Relaxed structures from a DFT study of gaseous Ir(OH)2; name: dihydroxoiridium

They can include metastable forms and fragments. An ion may have rearranged or come apart. Learned potentials proposed many of the starting structures.

The neutral form of Ir(OH)2 (2 H, 1 Ir and 2 O atoms, doublet), relaxed in ωB97X-D3(BJ):
5
pbc="F F F"
Ir 0.013 0.002 0.004
O 0.481 0.271 -1.742
H 0.772 -0.41 -2.355
O -0.476 -0.271 1.744
H -0.79 0.408 2.349

The cation of Ir(OH)2 (2 H, 1 Ir and 2 O atoms, charge +1, singlet), relaxed in ωB97X-D3(BJ):
5
pbc="F F F"
Ir 0.012 -0.002 -0.002
O 0.09 1.475 -0.869
H 0.125 2.314 -1.363
O -0.08 -1.476 0.869
H -0.147 -2.311 1.365

The anion of Ir(OH)2 (2 H, 1 Ir and 2 O atoms, charge -1, triplet), relaxed in ωB97X-D3(BJ):
5
pbc="F F F"
Ir -0.213 -0.094 -0.061
O 0.2 0.084 -1.946
H 1.126 -0.147 -2.072
O -0.694 -0.317 1.802
H -0.419 0.474 2.277
